Relaxed structures: F-43m BeTe(111)B on P-3m1 CaZn2P2(0001)

4 cells of BeTe(111)B on 4 of CaZn2P2(0001), with [1-10] along [11-20]; the film is strained by +0.3% and +0.3% in the plane and +0.0% along its normal. The learned potential PET-MAD placed the film on the substrate, for up to three pairs of terminations. DFT then relaxed up to 6 Å on each side of the interface, with the rest of the substrate held and the rest of the film rigid, and the same atoms of each slab alone.

The interface (28 Be, 16 Ca, 32 P, 28 Te and 32 Zn atoms), relaxed in r2SCAN+rVV10:
136
Lattice="8.0074 0 0 -4.0037 6.9347 0 0 0 60.48" pbc="T T F"
Zn 2 1.157 6.515
Zn 6.004 1.157 6.515
Zn -0.002 4.624 6.515
Zn 4.002 4.624 6.515
P -0.003 2.312 6.871
P 4.001 2.312 6.871
P -2.005 5.779 6.871
P 1.999 5.779 6.871
Ca 4.003 0 8.784
Ca 8.007 0 8.784
Ca 2.001 3.467 8.784
Ca 6.005 3.467 8.784
P 2.002 1.155 10.554
P 6.005 1.155 10.554
P 0 4.622 10.554
P 4.003 4.622 10.554
Zn 0 2.312 11.251
Zn 4.004 2.312 11.251
Zn -2.002 5.779 11.251
Zn 2.002 5.779 11.251
Zn 2.002 1.156 13.059
Zn 6.006 1.156 13.059
Zn 0 4.623 13.059
Zn 4.004 4.623 13.059
P 0 2.312 13.763
P 4.004 2.312 13.763
P -2.002 5.779 13.763
P 2.002 5.779 13.763
Ca 0 0 15.55
Ca 4.004 0 15.55
Ca -2.002 3.467 15.55
Ca 2.002 3.467 15.55
P 2.002 1.156 17.336
P 6.006 1.156 17.336
P 0 4.623 17.336
P 4.004 4.623 17.336
Zn 0 2.312 18.041
Zn 4.004 2.312 18.041
Zn -2.002 5.779 18.041
Zn 2.002 5.779 18.041
Zn 2.002 1.156 19.849
Zn 6.006 1.156 19.849
Zn 0 4.623 19.849
Zn 4.004 4.623 19.849
P 0 2.312 20.553
P 4.004 2.312 20.553
P -2.002 5.779 20.553
P 2.002 5.779 20.553
Ca 0 0 22.34
Ca 4.004 0 22.34
Ca -2.002 3.467 22.34
Ca 2.002 3.467 22.34
P 2.002 1.156 24.126
P 6.006 1.156 24.126
P 0 4.623 24.126
P 4.004 4.623 24.126
Zn 0 2.312 24.831
Zn 4.004 2.312 24.831
Zn -2.002 5.779 24.831
Zn 2.002 5.779 24.831
Zn 2.002 1.156 26.639
Zn 6.006 1.156 26.639
Zn 0 4.623 26.639
Zn 4.004 4.623 26.639
P 0.004 2.317 27.34
P 4.007 2.309 27.323
P -1.992 5.773 27.341
P 1.999 5.773 27.34
Ca 4.003 0.039 29.126
Ca 2.036 3.446 29.13
Ca 5.971 3.446 29.126
Ca 4.004 6.933 29.107
P 2.014 1.165 30.918
P 5.987 1.164 30.915
P 4 4.604 30.918
P -0.007 4.625 31.019
Zn -0.001 2.2 31.509
Zn -2.1 5.833 31.51
Zn 2.095 5.832 31.509
Zn 4.005 2.308 31.59
Be -0.01 4.623 33.075
Te 4 2.306 34.331
Te -0.002 2.323 34.383
Te -1.995 5.768 34.384
Te 1.984 5.765 34.383
Be 2.067 1.188 35.205
Be 5.939 1.188 35.202
Be 4.002 4.54 35.204
Be 0 4.615 35.373
Te 2.004 1.146 37.656
Te 6.009 1.146 37.654
Te 0.002 4.614 37.737
Te 4.006 4.614 37.655
Be 2.007 3.456 38.484
Be 6.011 3.456 38.484
Be 0.005 6.924 38.484
Be 4.009 6.924 38.484
Te 2.007 3.456 40.927
Te 6.011 3.456 40.927
Te 0.005 6.924 40.927
Te 4.009 6.924 40.927
Be 0.005 2.3 41.742
Be 4.009 2.3 41.742
Be -1.997 5.768 41.742
Be 2.007 5.768 41.742
Te 0.005 2.3 44.185
Te 4.009 2.3 44.185
Te -1.997 5.768 44.185
Te 2.007 5.768 44.185
Be 2.007 1.145 45
Be 6.011 1.145 45
Be 0.005 4.612 45
Be 4.009 4.612 45
Te 2.007 1.145 47.443
Te 6.011 1.145 47.443
Te 0.005 4.612 47.443
Te 4.009 4.612 47.443
Be 2.007 3.456 48.258
Be 6.011 3.456 48.258
Be 0.005 6.924 48.258
Be 4.009 6.924 48.258
Te -1.986 3.459 50.687
Te 2.005 3.459 50.687
Te -3.994 6.922 50.693
Te 0.009 6.914 50.686
Be 4.013 2.299 51.445
Be 0.009 2.296 51.541
Be -1.995 5.768 51.542
Be 2.012 5.769 51.543
Te 4.013 2.297 53.944
Te 0.007 2.432 53.999
Te -1.882 5.701 54.001
Te 1.899 5.7 54.001
Be 1.892 1.077 54.055
Be 6.131 1.075 54.057
Be 4.012 4.741 54.057

The strained slab of F-43m BeTe(111)B alone (28 Be and 28 Te atoms), relaxed in r2SCAN+rVV10:
56
Lattice="8.0074 0 0 -4.0037 6.9347 0 0 0 33.6" pbc="T T F"
Te -0.013 2.302 6.889
Te 3.992 2.324 6.899
Te 2.028 5.747 6.899
Te -2.033 5.758 6.899
Be -0.006 6.922 7.305
Be 1.891 1.203 7.873
Be 6.095 1.195 7.872
Be -0.004 4.5 7.871
Be 4.001 4.608 7.999
Te 1.994 1.142 10.323
Te 6.005 1.141 10.323
Te -0.002 4.604 10.323
Te 4.002 4.606 10.37
Be 2.002 3.449 11.145
Be 6.005 3.449 11.145
Be 0 6.917 11.145
Be 4.003 6.917 11.145
Te 2.002 3.449 13.589
Te 6.005 3.449 13.589
Te 0 6.917 13.589
Te 4.003 6.917 13.589
Be 0 2.294 14.403
Be 4.003 2.294 14.403
Be -2.002 5.761 14.403
Be 2.002 5.761 14.403
Te 0 2.294 16.847
Te 4.003 2.294 16.847
Te -2.002 5.761 16.847
Te 2.002 5.761 16.847
Be 2.002 1.138 17.661
Be 6.005 1.138 17.661
Be 0 4.605 17.661
Be 4.003 4.605 17.661
Te 2.002 1.138 20.105
Te 6.005 1.138 20.105
Te 0 4.605 20.105
Te 4.003 4.605 20.105
Be 2.002 3.449 20.919
Be 6.005 3.449 20.919
Be 0 6.917 20.919
Be 4.003 6.917 20.919
Te -1.992 3.452 23.348
Te 2 3.452 23.348
Te 0.003 6.907 23.348
Te 4.008 6.915 23.355
Be 4.007 2.292 24.107
Be 0.003 2.289 24.203
Be -2 5.761 24.204
Be 2.007 5.762 24.204
Te 4.008 2.29 26.605
Be 1.886 1.07 26.716
Be 6.126 1.068 26.719
Te 0.002 2.425 26.66
Be 4.006 4.734 26.719
Te -1.887 5.694 26.662
Te 1.894 5.694 26.663

The interface (28 Be, 16 Ca, 32 P, 28 Te and 32 Zn atoms), relaxed in r2SCAN+rVV10:
136
Lattice="8.0074 0 0 -4.0037 6.9347 0 0 0 64" pbc="T T F"
Zn 2 1.157 6.644
Zn 6.004 1.157 6.644
Zn -0.002 4.624 6.644
Zn 4.002 4.624 6.644
P -0.003 2.312 7
P 4.001 2.312 7
P -2.005 5.779 7
P 1.999 5.779 7
Ca 4.003 0 8.912
Ca 8.007 0 8.912
Ca 2.001 3.467 8.912
Ca 6.005 3.467 8.912
P 2.002 1.155 10.683
P 6.005 1.155 10.683
P 0 4.622 10.683
P 4.003 4.622 10.683
Zn 0 2.312 11.379
Zn 4.004 2.312 11.379
Zn -2.002 5.779 11.379
Zn 2.002 5.779 11.379
Zn 2.002 1.156 13.187
Zn 6.006 1.156 13.187
Zn 0 4.623 13.187
Zn 4.004 4.623 13.187
P 0 2.312 13.892
P 4.004 2.312 13.892
P -2.002 5.779 13.892
P 2.002 5.779 13.892
Ca 0 0 15.678
Ca 4.004 0 15.678
Ca -2.002 3.467 15.678
Ca 2.002 3.467 15.678
P 2.002 1.156 17.465
P 6.006 1.156 17.465
P 0 4.623 17.465
P 4.004 4.623 17.465
Zn 0 2.312 18.17
Zn 4.004 2.312 18.17
Zn -2.002 5.779 18.17
Zn 2.002 5.779 18.17
Zn 2.002 1.156 19.977
Zn 6.006 1.156 19.977
Zn 0 4.623 19.977
Zn 4.004 4.623 19.977
P 0 2.312 20.682
P 4.004 2.312 20.682
P -2.002 5.779 20.682
P 2.002 5.779 20.682
Ca 0 0 22.469
Ca 4.004 0 22.469
Ca -2.002 3.467 22.469
Ca 2.002 3.467 22.469
P 2.002 1.156 24.255
P 6.006 1.156 24.255
P 0 4.623 24.255
P 4.004 4.623 24.255
Zn 0 2.312 24.96
Zn 4.004 2.312 24.96
Zn -2.002 5.779 24.96
Zn 2.002 5.779 24.96
Zn 2.002 1.156 26.768
Zn 6.006 1.156 26.768
Zn 0 4.623 26.768
Zn 4.004 4.623 26.768
P 0.005 2.309 27.453
P 4.009 2.306 27.454
P -1.994 5.778 27.454
P 2.005 5.777 27.454
Ca 2.015 3.47 29.256
Ca 6.001 3.47 29.256
Ca 0.005 6.932 29.285
Ca 4.008 6.922 29.256
P 1.995 1.161 31.109
P 6.009 1.16 31.103
P -0.002 4.619 31.103
P 4.002 4.625 31.054
Zn 0.003 2.31 31.49
Zn 4.008 2.326 31.6
Zn -2.012 5.769 31.6
Zn 2.02 5.769 31.601
Te 4.009 2.274 34.465
Te -1.962 5.801 34.465
Te 1.97 5.802 34.46
Be 4.007 0.003 35.409
Be 2.476 3.743 35.496
Be 5.533 3.745 35.493
Be 4.007 6.395 35.495
Te 0.004 0.017 37.83
Te 4.007 0.004 37.837
Te -1.985 3.463 37.827
Te 1.995 3.464 37.83
Be 2.02 1.151 38.633
Be 5.99 1.151 38.632
Be 0.001 4.647 38.632
Be 4.007 4.627 38.645
Te 2 1.162 41.083
Te 6.003 1.162 41.083
Te -0.002 4.629 41.083
Te 4.001 4.629 41.083
Be -0.002 2.318 41.897
Be 4.001 2.318 41.897
Be -2.004 5.785 41.897
Be 2 5.785 41.897
Te -0.002 2.318 44.34
Te 4.001 2.318 44.34
Te -2.004 5.785 44.34
Te 2 5.785 44.34
Be -0.002 0.006 45.155
Be 4.001 0.006 45.155
Be -2.004 3.474 45.155
Be 2 3.474 45.155
Te -0.002 0.006 47.599
Te 4.001 0.006 47.599
Te -2.004 3.474 47.599
Te 2 3.474 47.599
Be 2 1.162 48.413
Be 6.003 1.162 48.413
Be -0.002 4.629 48.413
Be 4.001 4.629 48.413
Te 2 1.162 50.857
Te 6.003 1.162 50.857
Te -0.002 4.629 50.857
Te 4.001 4.629 50.857
Be 0.001 2.316 51.614
Be 4 2.318 51.643
Be -2.005 5.785 51.645
Be 1.997 5.786 51.626
Te -0.044 2.347 54.089
Te 4.056 2.358 54.152
Te -2.01 5.72 54.158
Te 1.986 5.799 54.217
Be 0.051 0.043 54.396
Be 3.932 0.047 54.413
Be 1.997 3.418 54.398
Be -1.958 3.446 55.25
Te -1.776 3.312 57.459

The strained slab of F-43m BeTe(111)B alone (28 Be and 28 Te atoms), relaxed in r2SCAN+rVV10:
56
Lattice="8.0074 0 0 -4.0037 6.9347 0 0 0 38.4" pbc="T T F"
Te 4.012 2.276 7.69
Te -1.961 5.8 7.691
Te 1.974 5.803 7.687
Be 4.008 0.005 8.679
Be 2.486 3.747 8.739
Be 5.528 3.75 8.736
Be 4.01 6.386 8.739
Te 0.003 0.024 11.082
Te 4.007 0.005 11.102
Te -1.983 3.463 11.08
Te 1.988 3.463 11.082
Be 2.023 1.15 11.892
Be 5.986 1.151 11.892
Be 4.005 4.63 11.899
Be 0 4.653 11.892
Te 2.002 1.162 14.339
Te 6.006 1.162 14.339
Te 0 4.629 14.339
Te 4.004 4.629 14.339
Be 0 2.317 15.154
Be 4.004 2.317 15.154
Be -2.002 5.785 15.154
Be 2.002 5.785 15.154
Te 0 2.317 17.597
Te 4.004 2.317 17.597
Te -2.002 5.785 17.597
Te 2.002 5.785 17.597
Be 0 0.006 18.412
Be 4.004 0.006 18.412
Be -2.002 3.473 18.412
Be 2.002 3.473 18.412
Te 0 0.006 20.855
Te 4.004 0.006 20.855
Te -2.002 3.473 20.855
Te 2.002 3.473 20.855
Be 2.002 1.162 21.67
Be 6.006 1.162 21.67
Be 0 4.629 21.67
Be 4.004 4.629 21.67
Te 2.002 1.162 24.113
Te 6.006 1.162 24.113
Te 0 4.629 24.113
Te 4.004 4.629 24.113
Be 0.003 2.315 24.871
Be 4.003 2.318 24.9
Be -2.003 5.784 24.902
Be 2 5.785 24.883
Te -0.041 2.346 27.346
Te 4.059 2.358 27.409
Te -2.008 5.719 27.415
Te 1.989 5.798 27.474
Be 0.054 0.043 27.653
Be 3.934 0.047 27.67
Be 2 3.417 27.655
Be -1.956 3.446 28.507
Te -1.773 3.311 30.716
